Relaxed structures: amorphous Si79Y21 oxynitride with 62% N

A learned potential made each cell by melting and quenching, and DFT then relaxed it at 0 K.

A cell of the glass, with its volume free (N36O22Si32Y8), relaxed in r2SCAN+rVV10:
98
Lattice="10.5839 0 0 0 10.5839 0 0 0 10.5839" pbc="T T T"
O 3.071 9.943 0.028
N 2.162 3.801 0.108
Si 1.322 2.243 0.194
O 7.67 10.269 0.303
N 10.467 1.49 0.838
N 7.857 2.835 0.827
Si 6.034 6.548 0.916
N 7.728 5.95 0.979
Y 9.812 9.993 1.187
N 2.486 1.43 1.277
O 5.473 1.435 1.295
Si 9.204 2.303 1.642
O 5.095 5.351 1.556
Si 2.729 10.303 1.591
N 2.849 7.426 1.713
N 10.051 7.511 1.663
N 5.67 8.012 1.688
Y 2.828 5.094 1.934
Y 6.035 3.398 2.079
Y 6.298 10.237 2.15
Si 8.743 6.39 2.297
Si 1.269 7.745 2.299
N 1.314 9.51 2.383
Si 4.198 8.071 2.567
N 4.033 9.816 2.605
O 3.922 3.239 2.742
O 8.485 1.227 2.812
Si 2.586 2.29 2.823
N 1.415 3.537 2.944
Si 10.327 3.647 3.057
N 9.723 5.251 3.168
N 7.684 6.924 3.537
O 1.34 6.677 3.598
N 2.481 0.988 3.903
O 10.337 0.074 4.045
Si 1.365 10.304 4.031
O 4.423 7.361 4.098
N 7.472 9.612 4.149
Si 9.221 1.185 4.347
O 6.482 4.011 4.271
Si 10.548 6.13 4.389
N 9.902 2.733 4.484
O 6.024 1.376 4.565
Si 8.243 8.142 4.574
N 9.892 7.654 4.913
Y 6.115 6.169 4.996
Si 6.868 0.118 5.296
Si 5.96 2.858 5.311
N 1.594 9.312 5.353
O 4.404 3.283 5.591
N 0.385 5 5.617
N 8.337 0.896 5.809
Si 0.127 3.291 5.837
O 7.501 7.756 6.043
Y 3.301 7.971 6.031
Si 0.375 8.404 6.112
O 1.532 2.473 6.264
O 2.96 5.453 6.259
N 5.82 10.004 6.498
N 6.783 2.805 6.82
Si 3.953 4.272 6.79
Si 1.354 5.657 6.872
N 1.325 7.31 7.022
Si 8.287 1.993 7.137
N 9.733 2.927 7.194
Si 6.59 8.543 7.188
O 9.904 9.022 7.193
N 5.322 7.45 7.266
N 5.354 4.963 7.433
O 3.628 1.071 7.567
Si 2.353 2.095 7.631
Si 4.624 10.378 7.699
O 3.261 3.412 7.943
O 3.532 9.216 7.903
Si 6.277 3.75 8.203
N 1.049 4.71 8.232
N 7.656 9.189 8.414
Si 0.157 3.283 8.53
Si 4.955 6.324 8.512
Si 9.276 8.531 8.628
N 8.064 1.496 8.816
N 1.276 1.95 8.958
N 7.667 4.362 8.982
O 5.572 0.111 9.066
N 3.383 6.155 9.134
Si 7.27 0.017 9.334
N 9.036 6.906 9.301
O 5.499 3.014 9.391
Y 2.326 8.211 9.526
Si 2.02 5.183 9.621
Si 8.279 2.979 9.819
Si 7.743 5.891 9.781
N 6.116 6.495 9.761
O 9.864 3.49 9.857
N 10.465 8.882 9.866
Y 4.196 1.609 10.243
N 1.113 6.354 10.468
Si 10.294 7.223 10.488

A cell of the glass, with its volume free (N37O22Si32Y9), relaxed in r2SCAN+rVV10:
100
Lattice="10.7325 0 0 0 10.7325 0 0 0 10.7325" pbc="T T T"
Si 1.035 0.571 0.072
N 9.154 3.912 0.127
O 2.666 0.808 0.194
O 3.756 8.753 0.155
Si 7.466 3.304 0.295
Si 0.15 9.016 0.318
N 3.529 3.573 0.466
Si 8.758 6.98 0.473
Si 7.557 9.155 0.621
Si 10.711 3.342 0.782
N 7.126 7.439 0.767
N 1.079 4.8 0.893
N 1.013 7.658 0.874
O 4.869 1.237 1.132
Si 3.42 1.989 1.087
N 3.414 6.467 1.12
Si 2.736 8.016 1.218
Si 2.833 4.886 1.369
N 0.345 10.321 1.438
Si 0.388 6.203 1.746
N 9.437 6.35 1.825
N 7.533 2.829 1.94
O 7.652 9.901 2.054
N 10.504 2.784 2.444
N 2.544 2.19 2.501
N 2.642 9.152 2.579
Y 6.425 0.978 2.681
Y 7.529 5.836 2.877
Si 1.142 9.944 2.935
Si 8.865 2.647 2.98
N 3.426 4.711 2.985
O 0.832 6.08 3.277
Si 1.09 2.189 3.434
Si 3.294 3.186 3.689
Y 8.993 9.508 3.743
N 8.605 1.177 3.772
O 5.062 8.875 3.822
N 0.932 0.606 3.992
O 4.764 2.457 3.958
O 8.636 4.023 4.027
N 7.707 7.729 4.042
Si 3.399 8.798 4.108
Si 3.782 5.846 4.199
N 0.441 9.015 4.311
N 5.519 6.178 4.404
Si 6.139 7.832 4.534
N 2.989 7.235 4.595
N 1.878 3.112 4.71
Y 0.848 6.935 5.144
N 6.471 0.935 5.24
N 2.962 9.912 5.337
Si 1.296 10.283 5.334
Si 8.185 1.159 5.414
Si 5.589 2.345 5.396
Si 8.241 3.838 5.64
N 3.815 4.668 5.58
N 6.481 3.761 5.697
Si 5.443 5.117 5.824
O 8.759 10.351 5.884
Si 2.28 3.97 6.138
O 5.969 8.46 6.103
O 8.525 5.373 6.221
N 8.921 2.446 6.282
O 4.401 2.021 6.455
O 1.401 5.303 6.52
Y 4.856 10.436 6.58
N 0.632 10.509 6.955
N 5.942 5.981 7.184
Si 9.603 10.202 7.294
Si 7.602 5.771 7.538
Si 6.051 7.673 7.535
N 2.23 3.095 7.61
N 10.037 8.608 7.802
Si 3.574 2.12 7.894
O 6.171 0.465 8.14
Y 10.655 2.165 8.125
O 1.806 7.811 8.062
O 3.401 0.522 8.186
N 7.635 7.411 8.151
Si 0.955 9.17 8.182
N 8.992 0.461 8.469
O 8.011 4.589 8.541
O 5.036 8.393 8.525
O 10.662 4.32 8.609
Y 1.828 5.577 8.712
Si 9.063 7.873 8.935
O 4.635 2.693 8.995
Si 7.437 0.602 9.179
O 3.984 5.298 9.276
Si 9.362 4.772 9.44
N 9.522 6.431 9.732
N 0.887 9.899 9.749
O 7.385 2.032 9.989
Si 4.718 3.984 10.017
Y 4.622 10.527 9.955
N 6.844 10.13 10.265
N 0.402 2.068 10.442
Y 5.11 6.913 10.418
N 9.193 8.662 10.642
N 6.204 4.44 10.683

A cell of the glass, with its volume free (N36O22Si32Y8), relaxed in r2SCAN+rVV10:
98
Lattice="10.635 0 0 0 10.635 0 0 0 10.635" pbc="T T T"
O 3.672 0.247 0.102
Y 10.076 3.768 0.073
N 0.492 9.905 0.312
O 4.147 3.736 0.446
Si 6.279 6.565 0.358
O 9.666 1.523 0.6
Si 5.71 3.574 0.744
N 2.444 5.86 0.656
Si 2.636 4.22 0.936
N 8.412 9.876 0.878
Si 3.617 9.501 0.977
O 5.136 9.145 1.405
O 9.884 5.673 1.48
Y 8.802 7.673 1.942
Si 0.938 9.823 1.99
N 6.359 6.635 2.063
O 6.513 1.022 2.301
Si 9.911 1.601 2.323
N 9.773 3.254 2.302
N 6.335 3.718 2.294
Si 7.644 10.472 2.291
O 0.196 8.43 2.43
N 2.638 9.679 2.367
O 0.614 0.695 2.523
O 2.434 4.06 2.516
Si 5.724 8.194 2.603
Y 1.699 6.541 2.704
Si 9.689 4.802 2.914
Si 6.53 5.249 3.157
N 7.118 9.041 3.158
N 8.835 0.601 3.346
Si 6.272 2.289 3.326
N 8.216 5.486 3.63
N 4.354 7.885 3.567
Si 3.119 9.096 3.922
N 0.216 5.431 3.966
N 4.833 2.061 4.113
N 5.36 5.285 4.32
O 7.463 2.559 4.437
O 2.84 5.954 4.524
Si 3.691 1.02 4.634
Y 3.407 3.844 4.578
Si 4.338 6.552 4.646
N 1.793 8.418 4.676
Si 8.694 1.558 4.815
N 2.274 1.812 4.758
O 10.156 2.269 4.878
N 9.495 7.739 5.102
N 3.894 10.085 5.094
Si 8.652 6.203 5.153
Y 7.945 9.286 5.279
Si 0.416 5.215 5.598
Si 0.45 8.067 5.603
Si 0.944 2.179 5.657
O 7.218 6.851 5.713
O 1.206 3.831 6.011
N 8.477 0.659 6.231
N 9.412 5.036 6.191
N 4.502 7.143 6.302
N 0.938 6.639 6.529
O 0.418 9.373 6.705
Y 2.964 8.823 6.818
Si 6.139 7.166 6.903
N 3.631 4.261 6.981
N 0.971 1.514 7.196
Si 4.095 5.744 7.486
N 6.968 8.627 7.454
Si 0.517 0.032 7.787
Si 9.367 4.378 7.772
Si 8.572 1.221 7.862
N 5.793 5.92 7.974
Si 6.131 9.916 8.108
Y 2.225 3.252 8.232
Si 1.142 6.418 8.223
N 9.111 2.792 8.275
O 6.234 3.392 8.3
N 4.525 9.733 8.283
N 6.851 0.769 8.424
O 0.354 4.882 8.454
N 2.852 6.458 8.553
O 4.137 1.688 8.72
N 8.378 5.385 8.71
N 1.934 10.13 8.671
N 9.622 0.033 8.774
Si 6.787 4.842 8.771
Y 8.791 7.673 8.823
Si 5.79 2.008 8.989
Si 3.517 0.144 9.126
N 0.408 7.662 9.142
Si 1.332 8.913 9.867
Si 3.331 6.83 10.253
N 4.946 6.998 10.266
O 1.617 3.386 10.533
O 6.511 4.842 10.51
O 6.126 2.239 10.561
O 7.713 7.256 10.586
N 2.748 8.415 10.625
Si 9.613 10.629 10.57

A cell of the glass, with its volume free (N37O24Si33Y9), relaxed in r2SCAN+rVV10:
103
Lattice="10.7784 0 0 0 10.7784 0 0 0 10.7784" pbc="T T T"
Si 4.829 1.299 0.001
Y 1.135 7.976 0.12
Si 2.716 3.137 0.454
O 3.035 4.731 0.48
O 1.01 3.027 0.732
Si 8.018 1.568 0.762
O 6.39 4.264 0.83
Si 8.883 6.797 0.788
N 0.681 10.066 0.765
N 4.475 10.246 0.868
N 9.243 0.435 0.99
N 6.363 1.146 0.969
N 4.767 6.918 1.015
Si 7.959 4.265 1.105
N 3.794 2.092 1.215
Si 3.471 5.926 1.525
O 9.309 8.053 1.652
N 8.425 2.853 1.85
O 8.53 5.597 1.889
Si 5.879 10.457 1.894
N 2.041 6.785 1.981
N 6.936 9.186 2.046
Si 10.543 10.772 2.101
Y 2.994 0.011 2.693
Y 5.586 2.754 2.656
Y 10.574 3.384 2.674
O 4.161 4.961 2.747
Si 8.427 8.935 2.706
N 0.849 1.043 2.838
Y 5.96 7.181 3.049
N 9.674 9.899 3.317
N 5.265 0.256 3.377
Si 1.565 6.698 3.644
O 8.049 7.863 3.973
N 0.652 5.296 4.151
O 0.503 7.875 4.246
Si 4.029 5.224 4.42
N 3.097 6.663 4.495
Si 0.931 1.251 4.554
O 5.131 2.65 4.688
N 0.261 2.774 4.664
N 5.642 5.626 4.746
N 5.328 8.452 4.706
Si 10.506 9.316 4.721
N 2.848 9.368 4.657
Si 5.557 10.149 4.856
N 2.642 1.277 4.982
Si 1.279 4.022 5.143
N 3.009 4.007 5.054
Si 3.749 8.049 5.244
N 0.427 10.668 5.395
O 7.904 2.141 5.524
Si 3.751 2.526 5.497
O 8.336 4.822 5.46
Si 7.842 8.526 5.538
N 7.22 10.154 5.466
Y 9.987 6.373 5.852
Si 2.908 10.554 5.859
Si 6.775 5.669 5.984
N 9.526 8.649 6.026
N 4.633 10.697 6.213
Si 7.679 0.738 6.405
Si 7.866 3.511 6.406
N 7.354 7.212 6.516
O 1.109 3.736 6.768
N 6.517 4.347 7.029
N 3.625 7.628 7.143
N 3.979 2.302 7.217
O 0.857 6.231 7.187
O 6.495 1.276 7.442
N 2.33 10.206 7.414
N 8.906 0.49 7.501
Y 0.057 10.078 7.535
Si 4.923 0.885 7.578
O 8.731 3.17 7.824
Si 1.396 4.895 7.846
Si 4.145 6.265 8.051
Si 2.611 8.722 8.109
N 3.142 4.891 8.19
O 9.021 5.952 8.22
Si 9.017 1.717 8.601
Si 3.631 3.209 8.579
Y 8.123 7.928 8.609
O 1.142 8.295 8.692
N 5.47 6.15 9.059
Y 6.725 4.077 9.179
N 0.372 4.319 9.155
N 4.732 0.364 9.264
N 10.54 1.4 9.45
Si 9.83 5.326 9.484
O 9.59 9.526 9.51
N 2.416 2.615 9.599
O 4.92 2.906 9.639
O 3.338 8.695 9.647
Si 0.749 2.772 9.815
O 5.923 8.651 9.831
O 7.968 1.936 9.894
Si 4.612 9.643 10.073
O 8.694 4.421 10.365
N 10.149 6.592 10.529
Si 5.743 7.077 10.455
Si 10.237 10.665 10.484
O 7.448 6.94 10.698

A cell of the glass, with its volume free (N37O22Si32Y9), relaxed in r2SCAN+rVV10:
100
Lattice="10.607 0 0 0 10.607 0 0 0 10.607" pbc="T T T"
Si 8.861 0.39 0.026
Y 6.187 8.602 0.027
N 7.626 1.666 0.2
O 4.952 0.146 0.345
Si 1.178 1.567 0.434
Si 3.002 6.49 0.404
Y 10.371 6.536 0.425
O 4.216 7.571 0.473
N 10.357 8.747 0.547
Si 4.556 4.098 0.698
O 0.712 3.016 0.915
O 7.793 5.746 0.879
Si 6.042 1.292 1.042
Y 9.216 3.52 1.007
N 3.21 4.926 1.12
O 1.765 6.826 1.518
N 5.129 2.719 1.57
O 9.066 0.009 1.726
Si 9.231 8.936 1.845
O 1.4 0.721 1.898
N 7.537 8.468 1.938
Y 1.735 8.935 1.959
O 10.07 5.155 2.132
N 6.636 0.514 2.44
Y 1.544 4.821 2.737
N 10.137 7.934 2.869
N 9.141 2.304 2.974
Y 8.27 6.274 3.144
N 3.772 0.717 3.191
Si 8.152 0.933 3.21
Si 2.144 1.354 3.224
Si 4.322 2.387 3.162
N 2.678 2.967 3.174
Si 6.827 9.515 3.157
N 5.378 9.148 3.949
O 2.518 9.189 3.92
Si 3.915 9.969 4.178
N 8.142 10.048 4.206
Si 0.12 7.706 4.431
Si 8.779 2.98 4.484
O 6.947 7.199 4.524
O 7.437 1.887 4.63
N 8.059 4.489 4.563
O 1.457 1.147 4.661
N 4.866 2.854 4.658
N 1.522 6.696 4.781
O 4.192 7.027 4.781
Si 5.581 7.817 5.021
O 0.736 4.255 5.098
O 9.735 6.478 5.051
N 10.493 9.05 5.333
Si 6.124 2.265 5.535
Y 2.53 3.062 5.609
Si 8.918 9.556 5.694
O 9.596 2.439 5.773
Si 0.404 5.681 5.757
Si 2.949 6.701 5.767
O 3.762 10.106 5.862
Si 7.613 4.763 6.148
O 3.343 5.215 6.317
Y 1.374 10.276 6.274
O 5.926 0.959 6.502
O 6.611 3.488 6.573
N 5.559 8.238 6.736
O 6.697 5.941 6.796
N 9.366 0.071 6.975
N 8.27 8.44 7.002
O 8.986 4.816 7.077
N 2.763 8.012 7.081
Si 9.89 1.684 7.194
Si 4.158 9.1 7.154
N 3.641 2.112 7.381
N 0.81 6.112 7.365
N 0.977 1.732 7.462
Si 6.939 7.446 7.498
Si 4.975 1.177 7.827
Y 4.658 4.235 7.987
Si 1.436 7.544 8.137
Si 9.103 9.413 8.169
Si 2.274 2.304 8.431
N 8.923 2.413 8.402
N 0.295 8.883 8.457
N 4.313 10.229 8.466
N 2.395 3.969 8.639
Si 9.136 4.138 8.556
Si 1.245 5.132 8.778
N 5.777 2.155 8.925
Si 7.37 2.476 9.239
N 6.935 7.053 9.177
N 7.701 4.18 9.457
N 10.342 4.783 9.52
N 1.907 6.584 9.57
N 8.232 9.828 9.584
Si 3.488 0.024 9.989
N 2.591 1.523 9.994
Si 0.613 9.649 9.994
N 5.325 4.938 10.118
Si 6.91 5.562 10.073
N 10.542 0.671 10.226
N 2.268 9.538 10.412

A cell of the glass, with its volume free (N36O22Si32Y8), relaxed in r2SCAN+rVV10:
98
Lattice="10.5236 0 0 0 10.5236 0 0 0 10.5236" pbc="T T T"
N 9.295 4.219 0.118
N 8.644 7.071 0.084
N 1.726 3.286 0.235
O 8.39 9.875 0.19
N 4.405 2.229 0.306
O 4.496 8.954 0.291
Si 5.062 5.323 0.39
Si 1.076 7.367 0.441
N 10.047 1.769 0.662
Si 8.623 2.65 0.838
Si 9.303 5.761 0.969
O 4.147 6.424 1.109
Si 8.598 8.563 1.19
Si 3.812 7.958 1.373
O 2.235 8.197 1.433
N 6.896 8.113 1.45
Y 0.715 10.425 1.532
O 5.961 4.661 1.601
N 0.177 6.446 1.564
Si 4.105 2.353 1.993
Si 1.934 3.202 1.96
O 3.441 3.898 2.12
O 7.948 2.988 2.262
N 2.573 1.571 2.362
O 8.386 5.481 2.397
N 9.498 9.048 2.531
Si 7.165 4.368 2.655
O 4.543 8.228 2.82
N 0.742 3.814 2.894
Si 6.171 8.676 2.899
N 5.347 2.375 3.099
N 6.317 10.214 3.406
Y 0.05 5.808 3.605
O 10.098 1.447 3.755
N 1.302 9.634 3.828
O 2.255 6.674 3.889
Si 6.166 1.154 4.064
Si 10.154 9.123 4.085
Si 0.22 2.928 4.189
O 6.579 7.554 4.158
N 6.675 4.301 4.317
Y 2.82 0.724 4.536
Si 1.883 8.151 4.536
Si 5.089 3.313 4.646
Y 4.329 6.504 4.684
N 7.632 1.809 4.939
N 9.593 3.963 4.939
Si 9.13 1.024 5
N 0.222 7.736 5.034
O 1.551 2.479 5.118
Si 7.975 3.584 5.253
N 9.156 9.903 5.285
N 5.072 1.673 5.397
N 4.087 4.36 5.497
N 3.28 8.473 5.454
Si 7.105 7.503 5.708
O 8.552 6.756 5.981
O 9.876 1.635 6.326
Si 10.092 7.246 6.539
N 7.051 9.027 6.598
Y 1.941 4.008 6.654
N 5.873 6.798 6.674
O 2.837 0.165 6.87
O 7.545 3.75 6.86
Si 3.093 9.005 7.021
Si 8.622 9.594 6.952
Y 6.454 1.537 7.087
N 0.353 5.928 7.275
O 3.008 5.818 7.483
Si 5.974 8.197 7.693
N 9.72 8.525 7.657
Y 5.066 4.95 7.788
Si 9.99 1.422 7.931
N 1.793 8.322 7.865
N 4.488 8.902 8.017
N 8.473 0.457 8.111
Si 1.745 6.601 8.229
Si 2.346 0.944 8.268
N 2.787 2.584 8.303
Y 9.053 4.792 8.261
N 0.72 0.373 8.413
N 10.311 2.975 8.528
O 5.698 2.915 8.573
Si 0.503 9.152 8.705
O 6.771 8.321 9.12
N 5.916 0.343 9.314
O 3.151 0.153 9.46
Si 4.538 9.823 9.46
Si 7.654 0.323 9.704
N 6.145 5.918 9.773
N 1.613 6.31 9.816
Si 5.792 1.996 9.925
Si 3.169 3.133 9.885
O 4.032 4.544 9.864
Si 0.137 3.053 10.231
N 7.43 1.916 10.393
Si 6.956 7.265 10.387
N 0.42 8.872 10.361
